Relaxed crystal structures

Ba19In9N9 (C2/m), relaxed in r2SCAN+rVV10:
{"group": "C2/m", "cell": {"a": 57.218, "b": 7.945, "c": 10.031, "beta": 97.13}, "sites": [["Ba", "4g", 0, 0.2301, 0], ["Ba", "4i", 0.0245, 0, 0.3697], ["Ba", "4i", 0.0595, 0, 0.8624], ["Ba", "4i", 0.1151, 0, 0.3198], ["Ba", "4i", 0.1419, 0, 0.6861], ["Ba", "4i", 0.1724, 0, 0.198], ["Ba", "4i", 0.212, 0, 0.6329], ["Ba", "4i", 0.2484, 0, -0.0002], ["Ba", "4i", 0.2865, 0, 0.3559], ["Ba", "8j", 0.0641, 0.2264, 0.1814], ["Ba", "8j", 0.082, 0.2417, 0.5723], ["Ba", "8j", 0.1184, 0.2251, 0.9542], ["Ba", "8j", 0.1909, 0.2386, 0.938], ["Ba", "8j", 0.232, 0.246, 0.32], ["In", "4i", 0.3332, 0, 0.7881], ["In", "4i", 0.3617, 0, 0.3568], ["In", "4i", 0.3815, 0, 0.6734], ["In", "4i", 0.4448, 0, 0.1418], ["In", "4i", 0.4766, 0, 0.6056], ["In", "8j", 0.0227, 0.3112, 0.66], ["In", "8j", 0.1627, 0.3008, 0.4559], ["N", "4i", 0.0294, 0, 0.104], ["N", "4i", 0.0724, 0, 0.3897], ["N", "4i", 0.0932, 0, 0.0813], ["N", "4i", 0.0983, 0, 0.7339], ["N", "4i", 0.1538, 0, 0.939], ["N", "4i", 0.2104, 0, 0.1083], ["N", "4i", 0.2465, 0, 0.4856], ["N", "8j", 0.2275, 0.245, 0.8045]]}

Ra19In9N9 (C2/m), relaxed in r2SCAN+rVV10:
{"group": "C2/m", "cell": {"a": 58.89, "b": 8.11, "c": 10.317, "beta": 97.22}, "sites": [["Ra", "4g", 0, 0.2339, 0], ["Ra", "4i", 0.0237, 0, 0.3741], ["Ra", "4i", 0.0587, 0, 0.8626], ["Ra", "4i", 0.1147, 0, 0.3233], ["Ra", "4i", 0.1419, 0, 0.6892], ["Ra", "4i", 0.1726, 0, 0.204], ["Ra", "4i", 0.2114, 0, 0.6308], ["Ra", "4i", 0.2485, 0, -0.0027], ["Ra", "4i", 0.2867, 0, 0.3575], ["Ra", "8j", 0.0635, 0.2308, 0.1844], ["Ra", "8j", 0.0819, 0.2455, 0.5759], ["Ra", "8j", 0.1179, 0.2287, 0.9589], ["Ra", "8j", 0.1904, 0.2417, 0.939], ["Ra", "8j", 0.2317, 0.2489, 0.3189], ["In", "4i", 0.3339, 0, 0.7818], ["In", "4i", 0.3614, 0, 0.3583], ["In", "4i", 0.3812, 0, 0.6681], ["In", "4i", 0.4452, 0, 0.1406], ["In", "4i", 0.4779, 0, 0.5977], ["In", "8j", 0.023, 0.3172, 0.6645], ["In", "8j", 0.162, 0.305, 0.4572], ["N", "4i", 0.0294, 0, 0.1062], ["N", "4i", 0.0722, 0, 0.3924], ["N", "4i", 0.0927, 0, 0.0844], ["N", "4i", 0.0986, 0, 0.7394], ["N", "4i", 0.1539, 0, 0.9457], ["N", "4i", 0.2104, 0, 0.104], ["N", "4i", 0.2462, 0, 0.4847], ["N", "8j", 0.2278, 0.2437, 0.8022]]}

Sr19Ga9N9 (C2/m), relaxed in r2SCAN+rVV10:
{"group": "C2/m", "cell": {"a": 53.51, "b": 7.316, "c": 9.458, "beta": 97.03}, "sites": [["Sr", "4g", 0, 0.2343, 0], ["Sr", "4i", 0.0231, 0, 0.3698], ["Sr", "4i", 0.0572, 0, 0.8747], ["Sr", "4i", 0.114, 0, 0.3327], ["Sr", "4i", 0.1419, 0, 0.69], ["Sr", "4i", 0.1697, 0, 0.2208], ["Sr", "4i", 0.2124, 0, 0.6424], ["Sr", "4i", 0.2474, 0, 0.012], ["Sr", "4i", 0.289, 0, 0.3537], ["Sr", "8j", 0.0643, 0.2295, 0.191], ["Sr", "8j", 0.08, 0.2427, 0.5822], ["Sr", "8j", 0.1171, 0.2224, 0.9558], ["Sr", "8j", 0.1896, 0.2366, 0.9635], ["Sr", "8j", 0.2327, 0.2411, 0.3243], ["Ga", "4i", 0.3391, 0, 0.7699], ["Ga", "4i", 0.3637, 0, 0.3656], ["Ga", "4i", 0.3831, 0, 0.6511], ["Ga", "4i", 0.4487, 0, 0.1372], ["Ga", "4i", 0.4788, 0, 0.5872], ["Ga", "8j", 0.0223, 0.3225, 0.6681], ["Ga", "8j", 0.16, 0.3096, 0.4618], ["N", "4i", 0.0299, 0, 0.1006], ["N", "4i", 0.0707, 0, 0.3995], ["N", "4i", 0.0932, 0, 0.0907], ["N", "4i", 0.0976, 0, 0.7453], ["N", "4i", 0.1545, 0, 0.9461], ["N", "4i", 0.2096, 0, 0.1437], ["N", "4i", 0.2498, 0, 0.5002], ["N", "8j", 0.2262, 0.2477, 0.8184]]}

Ba19Ga9N9 (C2/m), relaxed in r2SCAN+rVV10:
{"group": "C2/m", "cell": {"a": 55.963, "b": 7.631, "c": 9.875, "beta": 97}, "sites": [["Ba", "4g", 0, 0.2421, 0], ["Ba", "4i", 0.0222, 0, 0.3753], ["Ba", "4i", 0.0565, 0, 0.8596], ["Ba", "4i", 0.1145, 0, 0.3287], ["Ba", "4i", 0.1418, 0, 0.6833], ["Ba", "4i", 0.1713, 0, 0.2154], ["Ba", "4i", 0.2093, 0, 0.6315], ["Ba", "4i", 0.2482, 0, -0.0008], ["Ba", "4i", 0.2892, 0, 0.3607], ["Ba", "8j", 0.0634, 0.2362, 0.1854], ["Ba", "8j", 0.0805, 0.2521, 0.5765], ["Ba", "8j", 0.1173, 0.232, 0.9562], ["Ba", "8j", 0.1893, 0.2461, 0.9516], ["Ba", "8j", 0.2322, 0.2506, 0.3195], ["Ga", "4i", 0.3384, 0, 0.7696], ["Ga", "4i", 0.3627, 0, 0.3797], ["Ga", "4i", 0.3817, 0, 0.6596], ["Ga", "4i", 0.4499, 0, 0.1525], ["Ga", "4i", 0.4802, 0, 0.5836], ["Ga", "8j", 0.0224, 0.3305, 0.6623], ["Ga", "8j", 0.159, 0.3171, 0.4513], ["N", "4i", 0.0288, 0, 0.1035], ["N", "4i", 0.0708, 0, 0.395], ["N", "4i", 0.0924, 0, 0.0851], ["N", "4i", 0.0976, 0, 0.7375], ["N", "4i", 0.1537, 0, 0.9432], ["N", "4i", 0.2102, 0, 0.1195], ["N", "4i", 0.2455, 0, 0.4853], ["N", "8j", 0.2255, 0.2459, 0.8056]]}

Sr19In9N9 (C2/m), relaxed in r2SCAN+rVV10:
{"group": "C2/m", "cell": {"a": 54.906, "b": 7.555, "c": 9.627, "beta": 97.61}, "sites": [["Sr", "4g", 0, 0.2252, 0], ["Sr", "4i", 0.0259, 0, 0.3623], ["Sr", "4i", 0.0596, 0, 0.8761], ["Sr", "4i", 0.1146, 0, 0.3259], ["Sr", "4i", 0.1418, 0, 0.6971], ["Sr", "4i", 0.1716, 0, 0.2079], ["Sr", "4i", 0.2146, 0, 0.6453], ["Sr", "4i", 0.2477, 0, 0.0117], ["Sr", "4i", 0.2862, 0, 0.3484], ["Sr", "8j", 0.0653, 0.2218, 0.1869], ["Sr", "8j", 0.0819, 0.2343, 0.5798], ["Sr", "8j", 0.1182, 0.2165, 0.9575], ["Sr", "8j", 0.1914, 0.2302, 0.953], ["Sr", "8j", 0.2327, 0.2386, 0.3242], ["In", "4i", 0.3338, 0, 0.7862], ["In", "4i", 0.3625, 0, 0.3376], ["In", "4i", 0.3831, 0, 0.6646], ["In", "4i", 0.4437, 0, 0.1259], ["In", "4i", 0.4743, 0, 0.615], ["In", "8j", 0.0224, 0.3031, 0.6592], ["In", "8j", 0.1633, 0.2919, 0.4695], ["N", "4i", 0.0306, 0, 0.099], ["N", "4i", 0.0724, 0, 0.3958], ["N", "4i", 0.0937, 0, 0.0874], ["N", "4i", 0.0983, 0, 0.7458], ["N", "4i", 0.155, 0, 0.9467], ["N", "4i", 0.2105, 0, 0.1363], ["N", "4i", 0.2498, 0, 0.4997], ["N", "8j", 0.2275, 0.2471, 0.8169]]}

Sr19Al9N9 (C2/m), relaxed in r2SCAN+rVV10:
{"group": "C2/m", "cell": {"a": 54.162, "b": 7.403, "c": 9.555, "beta": 97.17}, "sites": [["Sr", "4g", 0, 0.2298, 0], ["Sr", "4i", 0.0245, 0, 0.3681], ["Sr", "4i", 0.0585, 0, 0.8779], ["Sr", "4i", 0.1144, 0, 0.3303], ["Sr", "4i", 0.142, 0, 0.6938], ["Sr", "4i", 0.1705, 0, 0.2152], ["Sr", "4i", 0.2134, 0, 0.6439], ["Sr", "4i", 0.2475, 0, 0.012], ["Sr", "4i", 0.2875, 0, 0.3503], ["Sr", "8j", 0.0649, 0.2267, 0.1909], ["Sr", "8j", 0.081, 0.2388, 0.5821], ["Sr", "8j", 0.1176, 0.2199, 0.957], ["Sr", "8j", 0.1904, 0.2337, 0.959], ["Sr", "8j", 0.2325, 0.2405, 0.3248], ["Al", "4i", 0.3367, 0, 0.7694], ["Al", "4i", 0.3622, 0, 0.3568], ["Al", "4i", 0.381, 0, 0.6463], ["Al", "4i", 0.4475, 0, 0.1367], ["Al", "4i", 0.4791, 0, 0.5867], ["Al", "8j", 0.0225, 0.3229, 0.6659], ["Al", "8j", 0.1611, 0.3124, 0.4644], ["N", "4i", 0.0303, 0, 0.1008], ["N", "4i", 0.0716, 0, 0.3986], ["N", "4i", 0.0935, 0, 0.0905], ["N", "4i", 0.0981, 0, 0.7469], ["N", "4i", 0.1548, 0, 0.9468], ["N", "4i", 0.21, 0, 0.1404], ["N", "4i", 0.2496, 0, 0.4998], ["N", "8j", 0.227, 0.2471, 0.8185]]}
